Relaxed structures from a DFT study of the reaction O-H* + Ru(EtCp)(dmpd) → O-Ru(EtCp)* + Hdmpd (first ligand exchange; dmpd = 2,4-dimethylpentadienyl) on hydroxylated α-Al2O3(0001), with 15.3 bridging OH per nm²

They can include metastable forms and reference structures, such as a clean host or a free molecule. Learned potentials proposed many of the starting structures, and made any amorphous part.

A slab (Al49C14H41O84Ru), relaxed in r2SCAN+rVV10 with the first 35 atoms held:
189
Lattice="12.5758 0 0 -6.2879 10.891 0 0 0 27.5" pbc="T T F"
Al 0.001 0 6
Al 8.085 1.556 6
Al 3.594 3.112 6
Al -0.897 4.668 6
Al 7.187 6.224 6
Al 2.696 7.78 6
Al -1.796 9.335 6
O 11.002 0.59 6.137
O 1.299 1.069 6.137
O 3.871 1.453 6.137
O 6.511 2.146 6.137
O 9.383 2.625 6.137
O -0.621 3.009 6.137
O 2.019 3.702 6.137
O 4.892 4.181 6.137
O 7.464 4.565 6.137
O -2.472 5.258 6.137
O 0.401 5.737 6.137
O 2.972 6.121 6.137
O 5.612 6.814 6.137
O -4.091 7.293 6.137
O -1.519 7.677 6.137
O 1.121 8.369 6.137
O 3.994 8.848 6.137
O 6.565 9.233 6.137
O -3.37 9.925 6.137
O -0.498 10.404 6.137
O 2.074 10.789 6.137
Al 5.391 1.038 7.002
Al 0.899 2.594 7.002
Al 8.984 4.149 7.002
Al 4.492 5.705 7.002
Al 0.001 7.261 7.002
Al -4.491 8.817 7.002
Al 3.594 10.373 7.002
Al 2.695 0.519 7.281
Al 10.78 2.075 7.281
Al 6.289 3.631 7.281
Al 1.797 5.187 7.28
Al -2.694 6.743 7.281
Al 5.39 8.298 7.281
Al 0.899 9.854 7.28
O 4.275 0.065 8.28
O 6.789 0.559 8.279
O 9.598 0.933 8.28
O -0.216 1.621 8.281
O 2.297 2.114 8.277
O 5.106 2.488 8.278
O 7.869 3.177 8.281
O 10.382 3.671 8.279
O 0.614 4.044 8.278
O 3.377 4.732 8.278
O 5.891 5.227 8.278
O 8.699 5.601 8.28
O -1.115 6.289 8.28
O 1.398 6.783 8.276
O 4.209 7.156 8.277
O 6.97 7.845 8.281
O -3.093 8.338 8.278
O -0.284 8.712 8.279
O 2.478 9.401 8.28
O 4.992 9.895 8.278
O -4.775 10.268 8.279
Al 3.593 3.11 9.148
Al 2.697 7.778 9.147
Al -1.796 9.334 9.15
Al 8.086 1.555 9.151
Al -0.896 4.667 9.151
Al 7.187 6.222 9.152
Al -6.287 10.889 9.152
Al 5.388 1.039 9.611
Al 0.896 2.593 9.611
Al 8.98 4.151 9.613
Al 4.489 5.704 9.611
Al -0.003 7.262 9.61
Al -4.495 8.818 9.612
Al 3.591 10.373 9.611
O 8.361 0.121 10.465
O 11.185 0.479 10.471
O 1.111 0.963 10.467
O 3.868 1.674 10.462
O 6.696 2.033 10.469
O 9.198 2.522 10.468
O -0.622 3.233 10.466
O 2.202 3.587 10.464
O 4.708 4.072 10.46
O 7.462 4.789 10.466
O -2.289 5.146 10.471
O 0.213 5.632 10.463
O 2.967 6.343 10.456
O 5.796 6.702 10.467
O 8.298 7.189 10.468
O -1.521 7.9 10.465
O 1.301 8.258 10.468
O 3.806 8.743 10.462
O 6.563 9.456 10.466
O -3.187 9.813 10.468
O -0.684 10.3 10.466
Al 2.695 0.517 11.388
Al 10.782 2.075 11.388
Al 6.29 3.63 11.389
Al 1.797 5.182 11.389
Al -2.695 6.741 11.387
Al 5.389 8.297 11.39
Al 0.899 9.854 11.386
Al 12.554 0.021 11.725
Al 8.064 1.578 11.723
Al 3.574 3.127 11.714
Al -0.916 4.688 11.723
Al 7.163 6.244 11.724
Al 2.672 7.788 11.713
Al -1.819 9.356 11.719
O 6.94 0.443 12.611
H 4.818 0.604 12.649
O 9.604 1.102 12.575
O -0.421 1.543 12.632
O 2.446 2.001 12.608
O 5.113 2.653 12.567
O 7.66 3.097 12.631
O -2.039 3.557 12.618
O 0.621 4.222 12.576
O 3.177 4.649 12.604
O 6.033 5.113 12.604
H 3.919 5.277 12.629
O 8.706 5.769 12.572
O -1.313 6.217 12.626
O 1.554 6.662 12.606
H -0.558 6.831 12.612
O 4.213 7.325 12.557
O 6.762 7.764 12.633
O -2.943 8.224 12.611
O -0.279 8.885 12.577
O 2.283 9.323 12.617
O 5.136 9.781 12.607
H 3.041 9.934 12.621
O -4.769 10.434 12.57
O -2.22 10.876 12.628
H 0.333 2.157 12.658
H 8.409 3.717 12.657
H 7.512 8.382 12.654
H 7.328 0.165 13.443
H 2.83 1.719 13.442
H -1.621 3.266 13.432
H -2.546 7.947 13.44
H 5.511 9.496 13.444
H 9.766 1.386 13.474
H 5.286 2.9 13.475
H 0.79 4.53 13.469
H 6.393 4.846 13.453
H 8.861 6.041 13.476
H 1.898 6.391 13.468
H 4.338 7.565 13.475
H -0.158 9.173 13.483
H -4.601 10.692 13.476
H 1.747 8.387 14.524
H -0.364 6.762 14.831
H 2.403 3.819 14.92
H 3.889 4.821 14.864
H 3.419 9.905 15.019
H 4.62 6.44 15.168
H 0.655 3.794 15.393
C 3.976 5.65 15.55
C 1.371 8.016 15.469
C 0.239 7.169 15.633
H 4.462 8.611 15.597
C 1.667 4.095 15.662
C 3.956 9.533 15.894
H 4.72 10.268 16.157
Ru 2.018 6.117 16.426
C 1.913 8.308 16.765
C 4.021 5.487 16.962
C 0.065 6.926 17.03
C 1.918 4.059 17.065
C 3.014 9.279 17.066
H 5.244 7.217 17.308
H 2.559 10.231 17.367
H -0.712 6.326 17.477
H -0.117 3.6 17.572
C 3.078 4.658 17.641
C 1.1 7.624 17.726
C 4.987 6.279 17.8
H 5.917 5.717 17.928
H 3.578 8.93 17.936
C 0.879 3.511 18.008
H 1.062 2.447 18.188
H 3.124 4.668 18.727
H 4.589 6.501 18.792
H 1.229 7.663 18.798
H 0.886 4.024 18.971

A slab (Al49C14H41O84Ru), relaxed in r2SCAN+rVV10 with the first 35 atoms held:
189
Lattice="12.5758 0 0 -6.2879 10.891 0 0 0 27.5" pbc="T T F"
Al 0.001 0 6
Al 8.085 1.556 6
Al 3.594 3.112 6
Al -0.897 4.668 6
Al 7.187 6.224 6
Al 2.696 7.78 6
Al -1.796 9.335 6
O 11.002 0.59 6.137
O 1.299 1.069 6.137
O 3.871 1.453 6.137
O 6.511 2.146 6.137
O 9.383 2.625 6.137
O -0.621 3.009 6.137
O 2.019 3.702 6.137
O 4.892 4.181 6.137
O 7.464 4.565 6.137
O -2.472 5.258 6.137
O 0.401 5.737 6.137
O 2.972 6.121 6.137
O 5.612 6.814 6.137
O -4.091 7.293 6.137
O -1.519 7.677 6.137
O 1.121 8.369 6.137
O 3.994 8.848 6.137
O 6.565 9.233 6.137
O -3.37 9.925 6.137
O -0.498 10.404 6.137
O 2.074 10.789 6.137
Al 5.391 1.038 7.002
Al 0.899 2.594 7.002
Al 8.984 4.149 7.002
Al 4.492 5.705 7.002
Al 0.001 7.261 7.002
Al -4.491 8.817 7.002
Al 3.594 10.373 7.002
Al 2.695 0.519 7.281
Al 10.78 2.075 7.281
Al 6.289 3.631 7.281
Al 1.797 5.186 7.28
Al -2.694 6.743 7.281
Al 5.391 8.298 7.281
Al 0.899 9.854 7.28
O 4.275 0.065 8.28
O 6.789 0.559 8.278
O 9.598 0.933 8.28
O -0.216 1.621 8.282
O 2.297 2.114 8.277
O 5.106 2.488 8.278
O 7.869 3.178 8.281
O 10.382 3.672 8.279
O 0.615 4.044 8.278
O 3.377 4.732 8.278
O 5.891 5.227 8.278
O 8.7 5.601 8.28
O -1.115 6.289 8.281
O 1.398 6.783 8.276
O 4.209 7.156 8.276
O 6.97 7.845 8.281
O -3.092 8.338 8.279
O -0.284 8.712 8.279
O 2.478 9.401 8.28
O 4.992 9.895 8.278
O -4.775 10.268 8.28
Al 3.594 3.11 9.148
Al 2.697 7.777 9.146
Al -1.796 9.334 9.15
Al 8.086 1.555 9.151
Al -0.896 4.667 9.152
Al 7.187 6.222 9.152
Al -6.287 10.889 9.153
Al 5.388 1.039 9.611
Al 0.895 2.593 9.611
Al 8.981 4.151 9.613
Al 4.49 5.704 9.61
Al -0.003 7.261 9.61
Al -4.495 8.818 9.612
Al 3.591 10.373 9.611
O 8.36 0.122 10.464
O 11.185 0.477 10.471
O 1.111 0.964 10.468
O 3.869 1.674 10.463
O 6.696 2.034 10.468
O 9.198 2.522 10.468
O -0.622 3.233 10.465
O 2.202 3.587 10.464
O 4.708 4.073 10.461
O 7.463 4.789 10.466
O -2.289 5.146 10.472
O 0.212 5.632 10.463
O 2.967 6.342 10.454
O 5.797 6.702 10.467
O 8.299 7.189 10.469
O -1.52 7.9 10.466
O 1.301 8.258 10.468
O 3.807 8.741 10.461
O 6.563 9.456 10.467
O -3.187 9.813 10.468
O -0.684 10.3 10.466
Al 2.695 0.517 11.388
Al 10.782 2.075 11.388
Al 6.29 3.63 11.389
Al 1.796 5.182 11.387
Al -2.694 6.742 11.39
Al 5.389 8.297 11.388
Al 0.9 9.854 11.386
Al 12.553 0.021 11.726
Al 8.064 1.578 11.723
Al 3.574 3.127 11.715
Al -0.917 4.689 11.724
Al 7.164 6.244 11.723
Al 2.672 7.787 11.71
Al -1.818 9.356 11.719
O 6.938 0.445 12.609
H 4.817 0.605 12.647
O 9.605 1.102 12.57
O -0.422 1.543 12.632
O 2.447 2.001 12.608
O 5.114 2.653 12.567
O 7.66 3.097 12.63
O -2.041 3.557 12.616
O 0.622 4.219 12.572
O 3.178 4.65 12.606
O 6.034 5.113 12.605
H 3.922 5.277 12.622
O 8.706 5.769 12.572
O -1.315 6.213 12.634
O 1.554 6.66 12.603
H -0.558 6.825 12.638
O 4.214 7.322 12.552
O 6.762 7.765 12.633
O -2.943 8.224 12.611
O -0.28 8.889 12.582
O 2.285 9.323 12.61
O 5.138 9.779 12.613
H 3.045 9.931 12.624
O -4.77 10.435 12.571
O -2.22 10.876 12.628
H 0.331 2.158 12.658
H 8.41 3.715 12.657
H 7.515 8.38 12.653
H 2.832 1.722 13.442
H -1.631 3.265 13.434
H -2.545 7.946 13.439
H 5.531 9.481 13.437
H 7.314 0.178 13.451
H 9.771 1.366 13.475
H 5.286 2.9 13.475
H 0.788 4.525 13.465
H 6.398 4.843 13.452
H 8.864 6.035 13.477
H 1.895 6.392 13.467
H 4.346 7.526 13.477
H -0.169 9.197 13.483
H -4.601 10.698 13.475
H 1.681 8.332 14.402
H 2.427 3.958 14.926
H 3.944 4.956 14.869
H 2.702 10.633 15.006
H -0.449 6.854 15.137
H 4.693 6.559 15.237
H 0.675 3.982 15.394
C 1.411 8.054 15.411
C 4.037 5.761 15.584
C 1.695 4.251 15.668
C 0.268 7.307 15.811
H 4.128 8.872 15.985
C 3.032 10.717 16.044
H 10.207 0.462 16.065
Ru 2.099 6.246 16.462
H 8.529 0.313 16.619
C 2.133 8.438 16.594
C 3.34 9.324 16.598
C 4.077 5.554 16.993
C 1.938 4.18 17.071
C 0.261 7.227 17.235
H 5.316 7.262 17.382
H -0.111 3.801 17.581
H 3.738 9.395 17.614
C 3.115 4.734 17.655
C 1.409 7.927 17.717
C 5.058 6.311 17.847
H -0.48 6.726 17.839
H 5.985 5.738 17.948
C 0.883 3.638 17.999
H 1.011 2.558 18.122
H 3.165 4.72 18.741
H 4.668 6.505 18.848
H 1.679 8.063 18.755
H 0.927 4.1 18.986

A slab (Al49C14H41O84Ru), relaxed in r2SCAN+rVV10 with the first 35 atoms held:
189
Lattice="12.5758 0 0 -6.2879 10.891 0 0 0 27.5" pbc="T T F"
Al 0.001 0 6
Al 8.085 1.556 6
Al 3.594 3.112 6
Al -0.897 4.668 6
Al 7.187 6.224 6
Al 2.696 7.78 6
Al -1.796 9.335 6
O 11.002 0.59 6.137
O 1.299 1.069 6.137
O 3.871 1.453 6.137
O 6.511 2.146 6.137
O 9.383 2.625 6.137
O -0.621 3.009 6.137
O 2.019 3.702 6.137
O 4.892 4.181 6.137
O 7.464 4.565 6.137
O -2.472 5.258 6.137
O 0.401 5.737 6.137
O 2.972 6.121 6.137
O 5.612 6.814 6.137
O -4.091 7.293 6.137
O -1.519 7.677 6.137
O 1.121 8.369 6.137
O 3.994 8.848 6.137
O 6.565 9.233 6.137
O -3.37 9.925 6.137
O -0.498 10.404 6.137
O 2.074 10.789 6.137
Al 5.391 1.038 7.002
Al 0.899 2.594 7.002
Al 8.984 4.149 7.002
Al 4.492 5.705 7.002
Al 0.001 7.261 7.002
Al -4.491 8.817 7.002
Al 3.594 10.373 7.002
Al 2.695 0.519 7.28
Al 10.78 2.075 7.281
Al 6.289 3.631 7.28
Al 1.797 5.187 7.281
Al -2.694 6.743 7.28
Al 5.39 8.298 7.281
Al 0.899 9.854 7.281
O 4.276 0.066 8.28
O 6.789 0.56 8.278
O 9.598 0.933 8.279
O -0.216 1.62 8.281
O 2.297 2.114 8.277
O 5.107 2.488 8.278
O 7.869 3.177 8.281
O 10.382 3.671 8.277
O 0.614 4.043 8.276
O 3.377 4.733 8.279
O 5.891 5.227 8.277
O 8.699 5.6 8.279
O -1.116 6.29 8.28
O 1.398 6.784 8.278
O 4.207 7.156 8.28
O 6.97 7.845 8.28
O -3.092 8.339 8.278
O -0.283 8.713 8.278
O 2.479 9.401 8.282
O 4.992 9.894 8.279
O -4.775 10.268 8.279
Al 3.594 3.111 9.147
Al -0.896 4.667 9.148
Al -1.794 9.335 9.149
Al 8.087 1.554 9.15
Al 7.186 6.222 9.15
Al 2.695 7.778 9.156
Al -6.286 10.889 9.152
Al 5.388 1.04 9.61
Al 0.897 2.593 9.611
Al 8.98 4.15 9.61
Al 4.486 5.707 9.612
Al 0 7.26 9.611
Al -4.494 8.818 9.611
Al 3.591 10.371 9.613
O 8.362 0.122 10.466
O 11.185 0.477 10.47
O 1.111 0.963 10.466
O 3.868 1.676 10.461
O 6.696 2.034 10.469
O 9.198 2.522 10.467
O -0.622 3.229 10.463
O 2.202 3.589 10.465
O 4.709 4.074 10.461
O 7.463 4.789 10.465
O -2.291 5.141 10.469
O 0.213 5.625 10.456
O 2.964 6.344 10.464
O 5.798 6.7 10.466
O 8.3 7.188 10.466
O -1.517 7.904 10.464
O 1.301 8.261 10.47
O 3.805 8.742 10.469
O 6.563 9.455 10.465
O -3.187 9.814 10.467
O -0.683 10.304 10.466
Al 2.694 0.518 11.387
Al 10.781 2.074 11.382
Al 6.29 3.63 11.387
Al 1.793 5.184 11.398
Al -2.692 6.742 11.383
Al 5.389 8.295 11.389
Al 0.902 9.853 11.386
Al 12.553 0.018 11.725
Al 8.065 1.579 11.721
Al 3.574 3.129 11.712
Al -0.913 4.684 11.715
Al 7.167 6.243 11.721
Al 2.669 7.792 11.733
Al -1.821 9.358 11.717
O 6.951 0.443 12.622
H 4.81 0.614 12.649
O 9.607 1.106 12.571
O -0.417 1.544 12.631
O 2.443 2.003 12.6
H 0.341 2.156 12.641
O 5.113 2.652 12.565
O 7.662 3.099 12.629
O -2.027 3.554 12.629
O 0.62 4.224 12.581
O 3.184 4.655 12.605
O 6.04 5.112 12.609
H 3.929 5.28 12.608
O 8.708 5.769 12.575
O -1.313 6.22 12.6
O 1.52 6.672 12.583
H -0.549 6.823 12.611
O 4.219 7.315 12.555
O 6.764 7.763 12.629
O -2.943 8.224 12.61
O -0.286 8.902 12.595
O 2.274 9.318 12.635
O 5.138 9.778 12.61
O -4.768 10.434 12.569
O -2.222 10.879 12.628
H 8.411 3.718 12.658
H 7.516 8.38 12.651
H 3.036 9.922 12.652
H 7.389 0.153 13.426
H 2.811 1.737 13.446
H -1.574 3.217 13.407
H 6.428 4.829 13.44
H -2.541 7.942 13.436
H 5.52 9.483 13.44
H 9.763 1.39 13.471
H 5.277 2.906 13.473
H 0.768 4.478 13.498
H 8.855 6.059 13.475
H 1.727 6.441 13.494
H 4.399 7.485 13.479
H -0.174 9.309 13.455
H -4.594 10.686 13.475
H 2.56 3.843 14.726
H -1.319 5.137 14.656
H 3.237 5.535 14.746
H -0.274 7.549 14.935
H 1.123 2.833 15.17
H 2.861 7.251 15.223
C 1.829 3.6 15.486
C 2.851 6.198 15.508
C -1.004 5.559 15.598
C -0.473 6.867 15.749
Ru 1.039 5.406 16.438
C 2.132 3.601 16.878
C -1.059 4.96 16.895
C 3.079 5.966 16.896
H -1.434 3.973 17.123
C -0.209 7.088 17.136
H 0.704 2.079 17.369
H 3.092 8.042 17.431
C 2.81 4.698 17.494
H 0.189 7.997 17.563
H 2.36 1.69 17.824
C 1.626 2.501 17.772
C 3.508 7.099 17.788
H 4.598 7.196 17.761
C -0.579 5.905 17.859
H 2.927 4.642 18.573
H 1.435 2.851 18.788
H 3.207 6.955 18.825
C -0.63 5.716 19.343
H -0.588 4.644 19.558
H -1.613 6.055 19.694
H 1.442 6.077 19.833
H 0.433 7.518 19.931
C 0.457 6.444 20.121
H 0.333 6.294 21.194

A slab (Al49C14H41O84Ru), relaxed in r2SCAN+rVV10 with the first 35 atoms held:
189
Lattice="12.5758 0 0 -6.2879 10.891 0 0 0 27.5" pbc="T T F"
Al 0.001 0 6
Al 8.085 1.556 6
Al 3.594 3.112 6
Al -0.897 4.668 6
Al 7.187 6.224 6
Al 2.696 7.78 6
Al -1.796 9.335 6
O 11.002 0.59 6.137
O 1.299 1.069 6.137
O 3.871 1.453 6.137
O 6.511 2.146 6.137
O 9.383 2.625 6.137
O -0.621 3.009 6.137
O 2.019 3.702 6.137
O 4.892 4.181 6.137
O 7.464 4.565 6.137
O -2.472 5.258 6.137
O 0.401 5.737 6.137
O 2.972 6.121 6.137
O 5.612 6.814 6.137
O -4.091 7.293 6.137
O -1.519 7.677 6.137
O 1.121 8.369 6.137
O 3.994 8.848 6.137
O 6.565 9.233 6.137
O -3.37 9.925 6.137
O -0.498 10.404 6.137
O 2.074 10.788 6.137
Al 5.39 1.038 7.002
Al 0.899 2.594 7.002
Al 8.984 4.149 7.002
Al 4.492 5.705 7.002
Al 0.001 7.261 7.002
Al -4.49 8.817 7.002
Al 3.594 10.373 7.002
Al 2.695 0.519 7.281
Al 10.78 2.075 7.281
Al 6.289 3.631 7.28
Al 1.797 5.187 7.281
Al -2.694 6.743 7.281
Al 5.39 8.299 7.282
Al 0.899 9.854 7.281
O 4.276 0.065 8.281
O 6.789 0.559 8.279
O 9.598 0.932 8.28
O -0.216 1.621 8.281
O 2.297 2.115 8.278
O 5.107 2.488 8.277
O 7.868 3.177 8.281
O 10.382 3.67 8.277
O 0.615 4.044 8.278
O 3.376 4.733 8.28
O 5.89 5.228 8.278
O 8.699 5.601 8.278
O -1.114 6.289 8.279
O 1.399 6.783 8.278
O 4.208 7.157 8.28
O 6.97 7.846 8.282
O -3.093 8.339 8.278
O -0.283 8.712 8.279
O 2.479 9.4 8.281
O 4.992 9.894 8.28
O -4.775 10.269 8.28
Al 3.595 3.111 9.146
Al -0.898 4.667 9.149
Al 0.001 -0.001 9.152
Al 8.086 1.554 9.152
Al 7.187 6.223 9.151
Al 2.696 7.778 9.153
Al -1.794 9.333 9.152
Al 5.389 1.037 9.611
Al 0.896 2.595 9.611
Al 8.98 4.15 9.611
Al 4.488 5.707 9.612
Al -0.001 7.261 9.611
Al -4.494 8.819 9.612
Al 3.591 10.373 9.613
O 8.36 0.119 10.467
O 11.186 0.478 10.471
O 1.112 0.967 10.467
O 3.87 1.677 10.461
O 6.694 2.033 10.469
O 9.194 2.518 10.463
O -0.623 3.231 10.462
O 2.2 3.589 10.47
O 4.71 4.074 10.459
O 7.463 4.79 10.464
O -2.289 5.147 10.462
O 0.213 5.628 10.462
O 2.969 6.345 10.463
O 5.796 6.702 10.471
O 8.297 7.189 10.467
O -1.522 7.9 10.462
O 1.306 8.259 10.467
O 3.808 8.745 10.47
O 6.565 9.458 10.466
O -3.187 9.814 10.469
O -0.685 10.299 10.468
Al 2.696 0.52 11.384
Al 10.777 2.074 11.386
Al 6.292 3.63 11.386
Al 1.793 5.184 11.397
Al -2.696 6.741 11.382
Al 5.392 8.3 11.388
Al 0.9 9.85 11.39
Al 12.556 0.026 11.726
Al 8.061 1.574 11.723
Al 3.578 3.132 11.71
Al -0.917 4.684 11.716
Al 7.164 6.245 11.724
Al 2.674 7.794 11.726
Al -1.819 9.357 11.724
O 6.936 0.441 12.61
H 4.828 0.599 12.647
O 9.603 1.099 12.571
O -0.424 1.55 12.629
O 2.456 2.006 12.614
H 0.317 2.181 12.641
O 5.114 2.658 12.569
O 7.664 3.097 12.628
O 10.518 3.56 12.591
H 8.42 3.708 12.647
O 0.613 4.222 12.591
O 3.185 4.661 12.6
O 6.043 5.11 12.613
H 3.928 5.287 12.63
O 8.707 5.771 12.57
O -1.318 6.216 12.614
O 1.536 6.667 12.587
H -0.561 6.829 12.604
O 4.217 7.323 12.571
O 6.766 7.767 12.631
O -2.945 8.225 12.611
H 7.522 8.378 12.649
O -0.279 8.876 12.566
O 2.271 9.315 12.636
O 5.147 9.781 12.618
O -4.766 10.444 12.571
O -2.218 10.881 12.629
H 3.022 9.932 12.659
H 7.32 0.156 13.441
H 2.873 1.697 13.422
H -1.687 3.299 13.437
H 6.443 4.82 13.435
H -2.553 7.946 13.442
H 5.559 9.487 13.434
H 9.769 1.368 13.473
H 5.274 2.922 13.474
H 0.716 4.483 13.514
H 8.868 6.032 13.476
H 1.805 6.392 13.468
H 4.375 7.589 13.476
H -0.105 9.095 13.482
H -4.588 10.703 13.475
H 2.675 3.863 14.487
H -1.304 5.148 14.825
H -0.366 6.729 14.793
H 0.796 1.847 14.933
H 1.217 7.508 15.202
H 3.016 0.684 15.307
H -1.188 3.418 15.381
C 0.409 6.857 15.535
C 2.538 3.921 15.558
C -1.017 4.469 15.618
H -4.624 10.497 15.678
C 1.192 1.716 15.945
C 2.164 0.532 15.976
H 3.652 5.796 16.075
C 1.843 2.985 16.396
C 3.074 4.945 16.407
Ru 0.884 4.967 16.525
H 0.337 1.495 16.591
C 0.115 6.947 16.927
H 2.566 0.381 16.979
C -1.211 4.777 17
H 1.794 8.195 17.39
H -1.536 2.742 17.599
C -0.736 5.998 17.567
C 1.97 3.436 17.745
C 2.728 4.641 17.753
C 0.803 7.972 17.787
H 0.234 8.908 17.785
C -1.789 3.749 17.935
H 9.694 3.821 17.942
H 1.543 2.949 18.61
H 2.982 5.227 18.624
H -0.829 6.089 18.646
H 0.908 7.64 18.821
H -1.432 3.874 18.959

A slab (Al49C7H29O84Ru), relaxed in r2SCAN+rVV10 with the first 35 atoms held:
170
Lattice="12.5758 0 0 -6.2879 10.891 0 0 0 27.5" pbc="T T F"
Al 0.001 0 6
Al 8.085 1.556 6
Al 3.594 3.112 6
Al -0.897 4.668 6
Al 7.187 6.224 6
Al 2.696 7.78 6
Al -1.796 9.335 6
O 11.002 0.59 6.137
O 1.299 1.069 6.137
O 3.871 1.453 6.137
O 6.511 2.146 6.137
O 9.383 2.625 6.137
O -0.621 3.009 6.137
O 2.019 3.702 6.137
O 4.892 4.181 6.137
O 7.464 4.565 6.137
O -2.472 5.258 6.137
O 0.401 5.737 6.137
O 2.972 6.121 6.137
O 5.612 6.814 6.137
O -4.091 7.293 6.137
O -1.519 7.677 6.137
O 1.121 8.369 6.137
O 3.994 8.848 6.137
O 6.565 9.233 6.137
O -3.37 9.925 6.137
O -0.498 10.404 6.137
O 2.074 10.789 6.137
Al 5.391 1.038 7.002
Al 0.899 2.594 7.002
Al 8.984 4.149 7.002
Al 4.492 5.705 7.002
Al 0.001 7.261 7.002
Al -4.491 8.817 7.002
Al 3.594 10.373 7.002
Al 2.695 0.52 7.28
Al 10.781 2.077 7.282
Al 6.289 3.631 7.281
Al 1.795 5.186 7.28
Al -2.694 6.741 7.279
Al 5.391 8.299 7.281
Al 0.9 9.855 7.28
O 4.28 0.065 8.284
O 6.79 0.557 8.283
O 9.6 0.932 8.28
O -0.214 1.62 8.279
O 2.3 2.112 8.272
O 5.109 2.488 8.281
O 7.867 3.174 8.281
O 10.379 3.67 8.276
O 0.613 4.047 8.278
O 3.379 4.734 8.279
O 5.888 5.225 8.278
O 8.697 5.6 8.277
O -1.12 6.294 8.274
O 1.4 6.788 8.275
O 4.207 7.156 8.28
O 6.969 7.845 8.279
O -3.092 8.338 8.279
O -0.284 8.715 8.283
O 2.479 9.401 8.284
O 4.994 9.895 8.281
O -4.772 10.267 8.277
Al 3.594 3.106 9.145
Al 7.187 6.22 9.149
Al 2.696 7.779 9.148
Al -1.801 9.335 9.15
Al 0.007 0.001 9.155
Al 8.091 1.556 9.152
Al -0.906 4.669 9.164
Al 5.392 1.034 9.615
Al 0.892 2.594 9.611
Al 8.982 4.149 9.616
Al 4.49 5.705 9.611
Al -0.01 7.273 9.598
Al -4.493 8.818 9.609
Al 3.604 10.376 9.612
O 2.219 3.588 10.443
O 0.195 5.66 10.437
O 8.37 0.12 10.463
O 11.192 0.484 10.473
O 1.121 0.965 10.462
O 3.876 1.672 10.466
O 6.695 2.026 10.476
O 9.196 2.52 10.471
O -0.62 3.236 10.456
O 4.701 4.08 10.478
O 7.454 4.783 10.46
O -2.287 5.137 10.47
O 2.964 6.337 10.468
O 5.795 6.704 10.464
O 8.291 7.182 10.457
O -1.523 7.897 10.474
O 1.307 8.251 10.48
O 3.82 8.738 10.464
O 6.572 9.462 10.464
O -3.18 9.814 10.463
O -0.673 10.288 10.481
Al 1.745 5.169 11.328
Al 2.703 0.515 11.394
Al 10.789 2.091 11.396
Al 6.288 3.625 11.393
Al -2.72 6.715 11.373
Al 5.415 8.309 11.393
Al 0.926 9.849 11.372
Al -0.014 0.041 11.729
Al 8.068 1.573 11.726
Al 3.569 3.133 11.714
Al 7.147 6.24 11.721
Al 2.733 7.786 11.719
Al -1.816 9.339 11.715
Al -0.866 4.691 11.77
O 6.949 0.414 12.615
O 9.607 1.106 12.577
O -0.407 1.565 12.626
O 2.446 2.007 12.587
O 5.101 2.662 12.578
O 7.656 3.089 12.633
O -2.019 3.56 12.63
O 0.674 4.319 12.554
O 3.156 4.683 12.633
O 6.03 5.106 12.609
O 8.676 5.747 12.555
O -1.41 6.198 12.643
O 4.256 7.309 12.556
O 6.777 7.771 12.622
O -2.972 8.227 12.582
H 7.543 8.37 12.636
O -0.268 8.814 12.617
O 2.287 9.307 12.613
O 5.148 9.789 12.605
O -4.762 10.445 12.572
O -2.204 10.856 12.634
H 4.822 0.597 12.662
H 0.321 2.215 12.66
H 8.406 3.708 12.657
H 3.899 5.315 12.669
O 1.627 6.681 12.678
H 3.036 9.927 12.657
H -0.808 6.938 12.762
H 0.837 7.227 12.792
H 7.375 0.145 13.434
H -1.582 3.286 13.442
H 6.432 4.824 13.435
H 5.52 9.501 13.442
H 9.771 1.394 13.475
H 2.76 1.786 13.466
H 5.264 2.929 13.483
H 8.894 5.951 13.463
H 4.366 7.495 13.488
H -2.692 7.978 13.464
H -0.161 9.227 13.478
H -4.597 10.703 13.478
Ru 1.618 5.051 14.229
H 4.85 4.763 14.84
H 3.602 2.576 15.369
H 0.873 2.678 15.619
H -0.861 4.789 15.593
H 5.834 3.543 15.69
C 1.125 3.721 15.758
C 4.966 4.204 15.77
C 0.207 4.832 15.752
C 2.449 4.243 15.984
C 0.976 6.023 15.972
H 0.58 7.029 15.994
C 3.694 3.418 16.066
C 2.352 5.666 16.158
H 3.163 6.344 16.376
H 5.178 4.923 16.563
H 3.763 2.969 17.065
